Relaxed structures from a DFT study of these cases:
- an O vacancy with added 2 F near the interface of amorphous HfO2 on amorphous SiO2
- an O vacancy near the interface of amorphous HfO2 on amorphous SiO2

They can include metastable forms and reference structures, such as a clean host or a free molecule. Learned potentials proposed many of the starting structures, and made any amorphous part.

A periodic cell (F2Hf40O149Si35), relaxed in r2SCAN:
226
Lattice="11 0 0 0 11 0 0 0 24.3671" pbc="T T T"
O 7.023 3.618 0.098
Si 8.037 2.332 0.161
Hf 8.017 7.332 0.152
Hf 3.226 10.719 0.256
O 0.736 8.601 0.46
O 1.147 3.268 0.572
O 7.083 1.183 0.886
Hf 4.318 7.592 0.918
O 9.349 2.785 1.036
Hf 10.588 4.677 1.155
Hf 10.775 10.201 1.245
O 1.51 0.233 1.317
O 8.707 5.737 1.345
O 6.242 8.034 1.261
O 9.049 8.648 1.458
Hf 7.354 10.067 1.529
O 3.933 0.838 1.86
O 3.386 9.25 1.9
O 9.141 0.164 1.998
Hf 2.226 2.134 2.067
O 4.221 3.3 2.344
O 0.574 5.975 2.347
Hf 5.697 1.897 2.526
O 3.416 6.7 2.483
O 5.85 10.755 2.844
O 7.423 2.931 2.894
O 0.316 1.73 3.044
O 0.246 9.095 2.99
Hf 9.332 1.931 3.111
Hf 7.806 4.921 3.058
O 9.824 4.171 3.209
O 1.848 3.735 3.333
Hf 1.697 7.649 3.309
O 7.694 9.269 3.399
Hf 3.854 4.924 3.529
O 5.876 5.444 3.454
Hf 3.713 10.476 3.522
Hf 9.421 8.28 3.574
O 2.628 1.103 3.966
O 8.249 6.671 4.062
O 8.309 0.642 4.402
Hf 0.372 5.067 4.366
O 5.495 1.648 4.489
O 2.788 8.825 4.526
O 2.237 6.037 4.64
O 10.966 7.128 4.61
Hf 6.693 10.266 4.821
Hf 1.158 2.064 5.027
O 10.033 2.423 5.193
O 7.587 4.47 5.232
O 4.699 10.309 5.235
O 3.967 3.919 5.277
Hf 6.6 6.374 5.439
O 6.168 8.325 5.353
O 9.386 8.985 5.508
O 0.365 0.231 5.687
O 4.585 6.371 5.694
O 1.337 3.943 5.79
Hf 9.312 0.343 6.138
Hf 4.522 2.148 6.147
O 10.136 5.305 6.077
Hf 4.21 8.469 6.218
Hf 8.917 3.678 6.448
O 2.506 1.675 6.607
Hf 2.875 5.246 6.578
Hf 9.928 7.305 6.583
O 7.412 10.622 6.671
O 7.931 6.735 7.014
O 8.52 1.835 7.206
O 6.104 2.92 7.227
O 2.97 9.895 7.243
Hf 1.034 10.185 7.23
O 0.651 8.173 7.297
O 4.958 0.697 7.543
O 3.268 7.063 7.617
O 10.001 10.361 7.837
O 3.547 3.751 7.904
O 1.3 5.566 7.931
O 0.145 2.972 8.001
O 5.142 8.807 7.964
Hf 6.896 0.949 8.185
O 8.858 4.364 8.342
O 5.718 5.808 8.379
Hf 1.972 2.307 8.509
O 1.145 0.413 8.835
Hf 5.424 3.862 8.888
O 9.78 6.763 8.917
Hf 10.823 4.629 9.033
Hf 1.73 7.369 8.976
Hf 4.094 10.502 8.993
Hf 7.77 6.125 9.067
Hf 4.769 7.443 9.399
O 6.133 10.51 9.532
O 8.537 0.933 9.644
O 3.499 1.489 9.617
O 3.112 8.787 9.59
O 6.291 2.2 9.73
O 6.802 7.688 9.827
Hf 10.23 10.726 9.839
O 0.449 8.847 9.922
O 7.056 4.526 10.112
O 1.512 3.464 10.276
O 3.244 6.294 10.29
O 0.696 6.075 10.365
Hf 8.111 2.788 10.524
F 4.415 3.749 10.634
O 9.915 3.72 10.725
O 9.052 9.24 10.719
Hf 10.349 7.555 10.949
Hf 7.036 9.443 10.932
O 10.656 0.971 11.292
O 5.003 8.531 11.312
O 8.61 6.441 11.371
O 4.04 10.872 11.355
Hf 3.884 1.95 11.594
Hf 0.344 2.719 11.768
Hf 2.222 5.582 11.884
O 7.154 10.905 12.224
Si 4.146 9.548 12.269
O 7.86 2.427 12.396
O 2.107 1.552 12.475
F 3.147 3.837 12.526
O 0.845 7.142 12.46
O 5.373 1.795 12.847
O 7.165 8.128 12.833
O 0.664 4.464 12.934
Si 8.246 6.887 12.882
O 2.706 9.204 12.934
Si 6.903 1.275 13.032
O 3.308 6.395 13.346
O 9.637 7.656 13.324
O 5.144 9.724 13.567
O 0.256 2.371 13.948
O 7.762 5.794 13.93
Si 0.127 7.21 13.925
Si 1.543 1.388 14.017
Si 6.234 8.679 14.123
Si 1.947 9.478 14.348
O 1.13 10.864 14.258
Si 0.038 4.204 14.508
O 7.328 1.016 14.577
O 9.418 3.944 14.635
Si 4.268 6.268 14.617
O 5.498 7.348 14.625
O 4.847 4.75 14.72
O 0.82 8.397 14.734
O 0.054 5.892 14.782
O 2.721 1.829 15.001
O 7.277 9.404 15.123
Si 8.24 4.874 15.202
O 3.031 9.516 15.53
Si 7.736 10.898 15.651
O 7.04 3.968 15.793
O 0.689 3.863 15.975
Si 5.44 3.947 16.005
O 3.531 6.545 16.047
O 9.301 10.987 16.093
O 4.922 2.423 16.167
O 8.702 5.89 16.387
Si 3.424 1.906 16.459
O 0.414 1.364 16.889
O 6.958 0.177 17.032
Si 3.417 9.91 17.037
O 3.328 0.499 17.216
Si 0.958 2.888 17.22
O 4.869 4.677 17.347
O 4.954 9.569 17.311
Si 10.059 0.609 17.392
O 2.563 2.893 17.404
Si 4.274 6.182 17.445
O 5.603 7.066 17.654
Si 8.966 5.783 17.977
O 2.535 9.091 18.101
Si 6.211 10.217 18.067
O 9.193 1.731 18.195
O 8.847 4.247 18.42
O 10.348 6.494 18.419
O 10.351 10.469 18.511
O 0.261 3.311 18.623
O 3.248 6.53 18.638
O 7.094 8.958 18.575
O 7.859 6.505 18.865
Si 6.592 7.446 18.858
Si 9.706 3.038 19.01
Si 2.656 7.932 19.226
O 5.887 0.107 19.371
Si 10.68 7.201 19.841
O 1.205 7.664 19.789
Si 9.851 10.149 20.029
O 9.818 8.541 20.168
O 5.9 7.213 20.291
O 8.381 10.744 20.324
O 3.616 8.45 20.44
Si 6.925 0.39 20.578
O 9.509 2.882 20.613
O 7.067 1.981 20.772
O 10.441 6.134 21.049
O 10.864 10.857 21.095
Si 4.679 7.549 21.283
Si 8.211 2.789 21.58
O 3.881 6.229 21.766
O 6.27 10.771 21.905
O 7.65 4.25 21.975
O 0.999 7.484 22.523
O 5.366 8.364 22.518
Si 0.366 0.278 22.572
O 0.91 1.827 22.59
Si 10.626 6.557 22.613
O 2.518 4.074 22.791
O 5.116 4.163 22.773
Si 3.798 5.096 22.939
O 1.68 10.246 22.916
O 8.498 2.01 22.993
O 9.37 7.414 23.113
Si 6.096 9.707 23.075
Si 6.619 4.572 23.194
Si 1.878 2.767 23.519
Si 1.567 8.629 23.471
O 6.733 6.099 23.624
O 10.793 5.341 23.675
O 7.489 9.372 23.843
O 10.365 10.93 23.763
O 3.139 8.589 23.863
O 2.997 1.76 24.133
O 3.851 5.892 24.338
O 5.18 10.333 24.257

A periodic cell (F2Hf40O149Si35, charge +1, net moment 1 μB), relaxed in r2SCAN:
226
Lattice="11 0 0 0 11 0 0 0 24.3671" pbc="T T T"
Si 8.006 2.338 0.149
O 7 3.629 0.1
Hf 8.002 7.341 0.134
Hf 3.224 10.723 0.231
O 0.698 8.62 0.458
O 1.139 3.269 0.615
O 7.049 1.198 0.886
Hf 4.301 7.594 0.912
O 9.321 2.788 1.031
Hf 10.551 4.667 1.13
O 1.521 0.221 1.3
O 6.221 8.041 1.26
Hf 10.758 10.223 1.259
O 8.694 5.749 1.355
O 9.029 8.648 1.456
Hf 7.314 10.067 1.512
O 3.914 0.848 1.861
O 3.382 9.25 1.894
O 9.086 0.148 1.991
Hf 2.18 2.083 2.08
O 4.138 3.326 2.408
O 0.581 5.907 2.37
Hf 5.653 1.917 2.518
O 3.401 6.701 2.502
O 5.832 10.772 2.849
O 7.383 2.942 2.898
O 0.255 1.605 3.005
O 0.237 9.078 2.99
Hf 9.293 1.91 3.097
Hf 7.809 4.918 3.06
O 9.792 4.157 3.197
Hf 1.678 7.635 3.334
O 7.662 9.259 3.391
O 1.694 3.583 3.538
O 5.882 5.464 3.479
Hf 9.393 8.28 3.547
Hf 3.714 10.453 3.506
Hf 3.919 4.981 3.579
O 2.568 1.024 3.941
O 8.246 6.668 4.084
O 8.294 0.636 4.413
Hf 0.323 5.039 4.352
O 5.454 1.664 4.481
O 2.793 8.792 4.535
O 10.951 7.116 4.593
O 2.215 5.976 4.67
Hf 6.68 10.262 4.814
Hf 1.125 1.98 5.01
O 10.051 2.438 5.151
O 7.604 4.472 5.25
O 4.69 10.307 5.237
O 3.947 3.924 5.304
O 6.176 8.324 5.378
Hf 6.633 6.378 5.478
O 9.38 8.987 5.491
O 0.35 0.164 5.683
O 4.584 6.376 5.666
O 1.342 3.902 5.88
Hf 9.301 0.261 6.135
O 10.158 5.293 6.076
Hf 4.531 2.151 6.16
Hf 4.222 8.488 6.226
Hf 8.937 3.646 6.455
O 2.516 1.65 6.57
Hf 2.94 5.286 6.614
Hf 9.952 7.31 6.559
O 7.396 10.603 6.674
O 7.973 6.751 7.025
O 8.569 1.793 7.196
O 6.15 2.911 7.223
O 0.675 8.156 7.287
O 2.97 9.901 7.273
Hf 1.03 10.171 7.254
O 4.975 0.703 7.553
O 3.316 7.073 7.64
O 0.214 3.094 7.733
O 9.986 10.3 7.847
O 3.583 3.734 7.894
O 1.345 5.584 7.93
O 5.162 8.817 7.974
Hf 6.922 0.948 8.184
O 8.882 4.341 8.343
O 5.754 5.809 8.342
Hf 2.004 2.294 8.478
O 1.058 0.482 8.807
Hf 5.466 3.863 8.874
O 9.822 6.721 8.923
Hf 10.851 4.66 9.021
Hf 1.756 7.381 8.993
Hf 4.145 10.489 9.008
Hf 7.803 6.126 9.079
Hf 4.796 7.44 9.403
O 6.18 10.509 9.533
O 8.563 0.956 9.639
O 3.476 1.46 9.601
O 3.136 8.79 9.605
O 6.302 2.196 9.736
O 6.825 7.683 9.823
O 0.465 8.85 9.909
Hf 10.222 10.733 9.85
O 7.065 4.533 10.115
O 1.435 3.424 10.15
O 3.27 6.298 10.298
O 0.726 6.078 10.369
Hf 8.116 2.795 10.54
F 4.401 3.725 10.58
O 9.928 3.717 10.691
O 9.069 9.234 10.73
Hf 10.37 7.56 10.96
Hf 7.054 9.436 10.955
O 10.655 0.97 11.315
O 5.027 8.532 11.304
O 4.084 10.873 11.347
O 8.628 6.443 11.358
Hf 3.92 1.942 11.583
Hf 0.356 2.72 11.751
Hf 2.253 5.636 11.925
O 7.18 10.918 12.219
Si 4.171 9.547 12.271
O 2.134 1.578 12.45
O 7.878 2.438 12.41
F 3.154 3.864 12.469
O 0.866 7.175 12.462
O 5.395 1.8 12.846
O 7.176 8.121 12.838
O 0.684 4.479 12.905
Si 8.255 6.879 12.876
O 2.723 9.216 12.916
Si 6.926 1.279 13.045
O 9.649 7.647 13.31
O 3.345 6.429 13.368
O 5.171 9.717 13.563
O 0.283 2.39 13.924
O 7.767 5.78 13.912
Si 0.14 7.229 13.929
Si 1.574 1.41 14.002
Si 6.26 8.679 14.142
O 1.159 10.887 14.231
Si 1.963 9.495 14.334
Si 0.062 4.213 14.496
O 7.344 1.014 14.587
O 9.442 3.959 14.611
Si 4.295 6.279 14.649
O 4.862 4.755 14.73
O 5.529 7.355 14.663
O 0.822 8.428 14.724
O 0.096 5.901 14.769
O 2.751 1.855 14.982
O 7.314 9.41 15.121
Si 8.256 4.873 15.191
O 3.052 9.518 15.506
Si 7.776 10.9 15.659
O 7.061 3.965 15.787
O 0.703 3.866 15.964
Si 5.461 3.95 16.015
O 3.531 6.541 16.062
O 9.346 10.998 16.078
O 4.94 2.428 16.177
O 8.72 5.9 16.363
Si 3.437 1.914 16.455
O 0.439 1.376 16.891
Si 3.442 9.915 17.013
O 7.028 0.172 17.055
O 3.313 0.502 17.197
Si 0.974 2.902 17.22
O 4.994 9.615 17.246
Si 10.081 0.623 17.392
O 2.58 2.91 17.395
O 4.901 4.691 17.356
Si 4.253 6.173 17.472
O 5.536 7.11 17.715
Si 8.965 5.803 17.959
O 2.585 9.069 18.074
Si 6.225 10.23 18.065
O 9.21 1.75 18.181
O 8.866 4.268 18.403
O 10.333 6.538 18.409
O 10.355 10.486 18.52
O 0.274 3.328 18.621
O 3.195 6.488 18.649
O 7.071 8.964 18.616
O 7.832 6.502 18.829
Si 6.573 7.45 18.888
Si 9.715 3.057 19
Si 2.654 7.922 19.215
O 5.871 0.131 19.355
Si 10.671 7.235 19.833
O 1.192 7.721 19.781
Si 9.836 10.171 20.032
O 9.799 8.564 20.18
O 5.922 7.189 20.339
O 8.366 10.773 20.316
O 3.631 8.435 20.42
Si 6.905 0.407 20.567
O 9.493 2.899 20.603
O 7.042 1.997 20.774
O 10.444 6.152 21.032
O 10.837 10.88 21.113
Si 4.674 7.541 21.29
Si 8.195 2.803 21.569
O 3.859 6.235 21.78
O 6.25 10.771 21.892
O 7.636 4.262 21.977
O 0.991 7.487 22.53
O 5.335 8.369 22.535
Si 0.344 0.298 22.584
O 0.886 1.847 22.619
Si 10.62 6.557 22.598
O 2.493 4.087 22.816
O 5.094 4.167 22.778
Si 3.779 5.101 22.948
O 1.661 10.262 22.921
O 8.477 2.021 22.986
O 9.36 7.405 23.108
Si 6.083 9.711 23.064
Si 6.599 4.58 23.189
Si 1.864 2.778 23.541
Si 1.54 8.643 23.475
O 6.712 6.106 23.629
O 10.78 5.336 23.663
O 7.478 9.371 23.832
O 10.352 10.954 23.787
O 3.114 8.603 23.869
O 2.985 1.769 24.145
O 5.187 10.34 24.267
O 3.834 5.893 24.351

A periodic cell (F2Hf40O149Si35, charge +2), relaxed in r2SCAN:
226
Lattice="11 0 0 0 11 0 0 0 24.3671" pbc="T T T"
O 3.814 5.834 0.042
Si 7.976 2.333 0.123
O 6.981 3.636 0.095
Hf 7.945 7.352 0.082
Hf 3.194 10.686 0.244
O 0.653 8.588 0.452
O 1.087 3.272 0.65
O 7.012 1.194 0.865
O 9.292 2.776 1.006
Hf 4.253 7.543 0.964
Hf 10.498 4.681 1.107
O 8.635 5.767 1.292
O 6.17 8.046 1.265
Hf 10.723 10.182 1.262
O 1.481 0.172 1.351
O 8.978 8.636 1.458
Hf 7.299 10.07 1.502
O 3.866 0.816 1.885
O 3.392 9.231 1.889
O 9.061 0.158 1.984
Hf 2.131 2.047 2.084
O 4.072 3.274 2.426
O 0.536 5.842 2.436
Hf 5.616 1.885 2.484
O 3.3 6.668 2.565
O 5.8 10.763 2.823
O 7.327 2.927 2.866
O 0.223 1.598 3.038
Hf 7.695 4.915 2.957
O 0.195 8.997 3.012
Hf 9.274 1.936 3.073
O 9.686 4.194 3.097
O 5.774 5.444 3.422
Hf 1.583 7.533 3.435
O 7.679 9.335 3.426
Hf 9.333 8.236 3.529
Hf 3.645 10.411 3.506
Hf 3.824 4.92 3.581
O 1.682 3.547 3.657
O 2.527 0.989 3.949
O 8.13 6.669 3.983
Hf 0.181 4.891 4.391
O 8.36 0.697 4.467
O 5.524 1.62 4.49
O 10.851 7.022 4.628
O 2.746 8.754 4.573
O 2.117 5.865 4.791
Hf 6.619 10.348 4.782
Hf 1.124 1.964 5.029
O 10.147 2.801 5.056
O 7.527 4.498 5.173
O 4.633 10.333 5.24
O 3.966 3.921 5.342
O 6.141 8.372 5.334
Hf 6.612 6.41 5.42
O 9.358 8.922 5.515
O 0.303 0.19 5.716
O 4.568 6.407 5.673
Hf 4.598 2.15 6.147
Hf 9.268 0 6.157
O 1.27 3.813 6.194
O 10.094 5.257 6.158
Hf 4.226 8.509 6.23
Hf 8.793 3.613 6.412
O 2.586 1.626 6.547
Hf 2.988 5.314 6.65
Hf 9.97 7.264 6.607
O 7.333 10.565 6.675
O 7.948 6.723 7.002
O 8.711 1.7 7.114
O 6.312 2.921 7.203
O 0.526 3.267 7.349
O 0.722 8.164 7.286
O 3.002 9.933 7.323
Hf 1.065 10.178 7.261
O 5.031 0.765 7.595
O 3.362 7.086 7.679
O 3.67 3.708 7.907
O 1.383 5.626 7.947
O 10.015 10.195 7.895
O 5.2 8.819 7.984
Hf 7.021 0.967 8.182
O 8.956 4.236 8.344
O 5.767 5.793 8.369
Hf 2.178 2.229 8.49
O 1.024 0.544 8.774
Hf 5.543 3.84 8.873
O 9.848 6.691 8.873
Hf 10.895 4.706 8.99
Hf 1.792 7.415 9.02
Hf 4.258 10.461 9.027
Hf 7.825 6.122 9.063
Hf 4.83 7.426 9.411
O 6.29 10.506 9.521
O 8.654 0.999 9.613
O 3.545 1.426 9.643
O 3.183 8.807 9.628
O 6.381 2.187 9.739
O 6.871 7.674 9.811
O 0.505 8.854 9.936
Hf 10.264 10.739 9.88
O 1.366 3.368 9.978
O 7.118 4.534 10.113
O 3.283 6.314 10.318
O 0.729 6.081 10.373
Hf 8.191 2.815 10.551
F 4.469 3.685 10.572
O 9.984 3.762 10.699
O 9.111 9.238 10.755
Hf 10.405 7.567 11.003
Hf 7.096 9.421 10.98
O 10.693 0.989 11.338
O 8.668 6.445 11.336
O 5.074 8.527 11.297
O 4.186 10.872 11.374
Hf 4.014 1.929 11.633
Hf 0.411 2.74 11.733
Hf 2.297 5.694 11.973
O 7.234 10.919 12.217
Si 4.227 9.533 12.288
O 2.197 1.597 12.435
O 7.952 2.432 12.416
F 3.168 3.888 12.405
O 0.905 7.209 12.477
O 7.206 8.091 12.841
O 5.476 1.806 12.893
O 0.732 4.499 12.891
Si 8.28 6.846 12.864
O 2.764 9.22 12.904
Si 7.011 1.273 13.07
O 9.678 7.617 13.298
O 3.421 6.455 13.382
O 5.227 9.68 13.578
O 0.339 2.409 13.898
O 7.79 5.73 13.872
Si 0.168 7.24 13.949
Si 1.624 1.422 13.993
Si 6.318 8.652 14.171
O 1.2 10.899 14.196
Si 1.995 9.505 14.323
Si 0.11 4.216 14.495
O 7.429 0.987 14.602
O 9.492 3.962 14.603
O 4.893 4.736 14.734
Si 4.35 6.268 14.68
O 5.596 7.331 14.715
O 0.837 8.456 14.722
O 0.154 5.904 14.772
O 2.801 1.854 14.975
O 7.399 9.384 15.114
Si 8.284 4.852 15.176
O 3.088 9.517 15.484
Si 7.869 10.866 15.67
O 7.097 3.937 15.772
O 0.755 3.862 15.956
Si 5.499 3.933 16.024
O 3.545 6.514 16.066
O 9.44 10.977 16.066
O 4.979 2.41 16.191
O 8.724 5.91 16.326
Si 3.473 1.9 16.463
O 0.496 1.379 16.891
Si 3.492 9.9 16.993
O 7.146 0.114 17.08
O 3.325 0.483 17.193
Si 1.018 2.907 17.226
O 5.06 9.644 17.165
Si 10.143 0.62 17.392
O 2.625 2.91 17.395
O 4.95 4.692 17.357
Si 4.232 6.142 17.494
O 5.452 7.142 17.785
Si 8.952 5.808 17.93
O 2.661 9.019 18.042
Si 6.263 10.21 18.059
O 9.259 1.751 18.161
O 8.902 4.265 18.351
O 10.297 6.578 18.383
O 10.406 10.492 18.531
O 0.308 3.337 18.619
O 3.133 6.415 18.644
O 7.042 8.934 18.68
O 7.777 6.452 18.785
Si 6.54 7.418 18.929
Si 9.742 3.065 18.981
Si 2.652 7.881 19.194
O 5.877 0.145 19.316
O 1.173 7.753 19.743
Si 10.655 7.257 19.81
Si 9.842 10.183 20.028
O 9.777 8.576 20.177
O 8.377 10.809 20.277
O 5.926 7.114 20.39
O 3.635 8.378 20.399
Si 6.907 0.424 20.53
O 9.485 2.922 20.583
O 7.031 2.015 20.74
O 10.428 6.162 21.002
O 10.832 10.869 21.134
Si 4.663 7.511 21.307
Si 8.182 2.815 21.54
O 3.829 6.233 21.841
O 6.264 10.777 21.854
O 7.615 4.268 21.967
O 0.961 7.495 22.507
O 5.309 8.391 22.522
Si 0.328 0.284 22.605
Si 10.591 6.564 22.569
O 0.855 1.836 22.65
O 5.065 4.142 22.782
O 2.462 4.07 22.85
O 8.448 2.022 22.961
Si 3.753 5.076 22.983
Si 6.047 9.74 23.035
O 1.651 10.248 22.955
O 9.322 7.405 23.08
Si 6.569 4.574 23.171
Si 1.518 8.617 23.483
Si 1.818 2.775 23.577
O 10.757 5.351 23.643
O 6.656 6.106 23.605
O 7.43 9.39 23.835
O 10.332 10.933 23.806
O 3.088 8.553 23.899
O 2.916 1.763 24.222
O 5.135 10.402 24.205

A periodic cell (F2Hf40O149Si35), relaxed in r2SCAN:
226
Lattice="11 0 0 0 11 0 0 0 24.3671" pbc="T T T"
O 7.028 3.614 0.099
Si 8.042 2.329 0.163
Hf 8.021 7.329 0.153
Hf 3.23 10.716 0.259
O 0.74 8.597 0.461
O 1.151 3.265 0.573
O 7.088 1.18 0.888
Hf 4.322 7.589 0.92
O 9.354 2.782 1.038
Hf 10.592 4.674 1.156
Hf 10.779 10.197 1.245
O 1.514 0.231 1.32
O 8.711 5.734 1.347
O 6.246 8.031 1.262
O 9.053 8.645 1.459
Hf 7.359 10.064 1.531
O 3.937 0.835 1.862
O 3.39 9.247 1.902
O 9.146 0.161 2
Hf 2.231 2.132 2.069
O 4.228 3.297 2.345
O 0.577 5.973 2.348
Hf 5.702 1.894 2.527
O 3.42 6.697 2.485
O 5.854 10.752 2.845
O 7.428 2.927 2.896
O 0.321 1.73 3.047
O 0.251 9.092 2.992
Hf 9.337 1.928 3.113
Hf 7.81 4.918 3.059
O 9.829 4.168 3.211
O 1.856 3.737 3.331
Hf 1.702 7.647 3.311
O 7.698 9.266 3.401
Hf 3.858 4.92 3.529
O 5.88 5.441 3.455
Hf 3.717 10.473 3.524
Hf 9.425 8.277 3.576
O 2.633 1.101 3.968
O 8.254 6.667 4.064
O 8.313 0.639 4.403
Hf 0.377 5.064 4.367
O 5.5 1.645 4.491
O 2.792 8.823 4.528
O 2.241 6.035 4.642
O 10.971 7.125 4.612
Hf 6.697 10.262 4.823
Hf 1.161 2.059 5.03
O 10.036 2.418 5.195
O 7.592 4.467 5.233
O 4.704 10.306 5.237
O 3.972 3.917 5.278
Hf 6.604 6.371 5.441
O 6.172 8.322 5.355
O 9.39 8.981 5.51
O 0.369 0.226 5.689
O 4.589 6.368 5.696
O 1.341 3.939 5.789
Hf 9.316 0.34 6.14
Hf 4.526 2.144 6.148
O 10.141 5.302 6.077
Hf 4.214 8.466 6.22
Hf 8.921 3.675 6.449
O 2.51 1.672 6.609
Hf 2.879 5.242 6.58
Hf 9.932 7.301 6.585
O 7.416 10.619 6.673
O 7.936 6.731 7.015
O 8.524 1.831 7.208
O 6.108 2.917 7.228
O 2.974 9.892 7.245
Hf 1.038 10.181 7.233
O 0.656 8.169 7.299
O 4.962 0.693 7.545
O 3.272 7.059 7.618
O 10.004 10.358 7.84
O 3.551 3.748 7.905
O 1.304 5.563 7.932
O 0.15 2.969 8.002
O 5.146 8.804 7.966
Hf 6.9 0.946 8.187
O 8.863 4.361 8.343
O 5.722 5.804 8.38
Hf 1.976 2.303 8.511
O 1.149 0.41 8.837
Hf 5.428 3.859 8.889
O 9.784 6.76 8.919
Hf 10.828 4.625 9.034
Hf 1.734 7.365 8.978
Hf 4.098 10.499 8.994
Hf 7.774 6.122 9.069
Hf 4.773 7.44 9.401
O 6.137 10.507 9.534
O 8.541 0.93 9.646
O 3.503 1.486 9.619
O 3.116 8.784 9.592
O 6.295 2.196 9.732
O 6.806 7.685 9.828
Hf 10.234 10.722 9.841
O 0.453 8.843 9.923
O 7.061 4.522 10.114
O 1.516 3.46 10.277
O 3.248 6.29 10.291
O 0.701 6.072 10.366
Hf 8.115 2.784 10.526
F 4.42 3.746 10.636
O 9.919 3.716 10.727
O 9.056 9.236 10.721
Hf 10.353 7.552 10.95
Hf 7.04 9.439 10.934
O 10.66 0.967 11.295
O 5.007 8.527 11.313
O 8.614 6.438 11.373
O 4.044 10.869 11.357
Hf 3.889 1.946 11.596
Hf 0.349 2.716 11.769
Hf 2.226 5.579 11.886
O 7.158 10.901 12.226
Si 4.15 9.544 12.271
O 7.864 2.424 12.398
O 2.112 1.548 12.476
F 3.151 3.834 12.528
O 0.849 7.138 12.462
O 5.377 1.792 12.85
O 7.168 8.124 12.835
O 0.668 4.46 12.936
Si 8.25 6.884 12.884
O 2.71 9.2 12.935
Si 6.907 1.271 13.034
O 3.313 6.392 13.348
O 9.64 7.653 13.325
O 5.148 9.72 13.569
O 0.26 2.368 13.949
O 7.766 5.79 13.931
Si 0.131 7.207 13.926
Si 1.547 1.385 14.018
Si 6.238 8.675 14.125
Si 1.951 9.475 14.349
O 1.134 10.861 14.259
Si 0.042 4.201 14.509
O 7.333 1.012 14.579
O 9.423 3.94 14.636
Si 4.271 6.264 14.619
O 5.503 7.345 14.628
O 4.851 4.746 14.722
O 0.824 8.393 14.735
O 0.058 5.888 14.783
O 2.725 1.826 15.002
O 7.282 9.401 15.124
Si 8.244 4.87 15.203
O 3.036 9.512 15.53
Si 7.742 10.894 15.652
O 7.045 3.964 15.794
O 0.693 3.86 15.977
Si 5.445 3.943 16.007
O 3.534 6.541 16.049
O 9.308 10.983 16.092
O 4.926 2.42 16.169
O 8.706 5.886 16.387
Si 3.428 1.902 16.46
O 0.42 1.361 16.89
O 6.968 0.173 17.034
Si 3.423 9.906 17.037
O 3.331 0.495 17.218
Si 0.963 2.885 17.222
O 4.875 4.674 17.349
O 4.962 9.57 17.307
Si 10.064 0.606 17.393
O 2.568 2.89 17.405
Si 4.276 6.178 17.448
O 5.602 7.066 17.659
Si 8.969 5.78 17.978
O 2.544 9.085 18.102
Si 6.216 10.214 18.067
O 9.198 1.728 18.195
O 8.852 4.244 18.421
O 10.351 6.492 18.421
O 10.356 10.466 18.511
O 0.266 3.308 18.624
O 3.249 6.523 18.64
O 7.097 8.955 18.578
O 7.861 6.501 18.864
Si 6.594 7.443 18.861
Si 9.71 3.035 19.01
Si 2.66 7.927 19.227
O 5.891 0.105 19.371
Si 10.683 7.199 19.843
O 1.208 7.665 19.789
Si 9.855 10.146 20.029
O 9.82 8.539 20.169
O 5.906 7.208 20.296
O 8.385 10.742 20.324
O 3.621 8.445 20.441
Si 6.928 0.387 20.578
O 9.513 2.878 20.614
O 7.07 1.977 20.775
O 10.446 6.132 21.05
O 10.868 10.854 21.096
Si 4.684 7.545 21.285
Si 8.215 2.785 21.582
O 3.886 6.225 21.768
O 6.273 10.765 21.904
O 7.655 4.246 21.977
O 1.004 7.482 22.523
O 5.369 8.36 22.521
Si 0.37 0.275 22.573
O 0.915 1.823 22.591
Si 10.631 6.554 22.614
O 2.523 4.07 22.793
O 5.12 4.159 22.776
Si 3.802 5.092 22.941
O 1.684 10.243 22.917
O 8.503 2.007 22.994
O 9.374 7.411 23.114
Si 6.099 9.704 23.076
Si 6.624 4.569 23.195
Si 1.882 2.764 23.521
Si 1.572 8.625 23.473
O 6.738 6.096 23.625
O 10.798 5.338 23.676
O 7.493 9.369 23.845
O 10.37 10.926 23.764
O 3.143 8.586 23.865
O 3.001 1.757 24.135
O 3.855 5.888 24.34
O 5.183 10.331 24.258
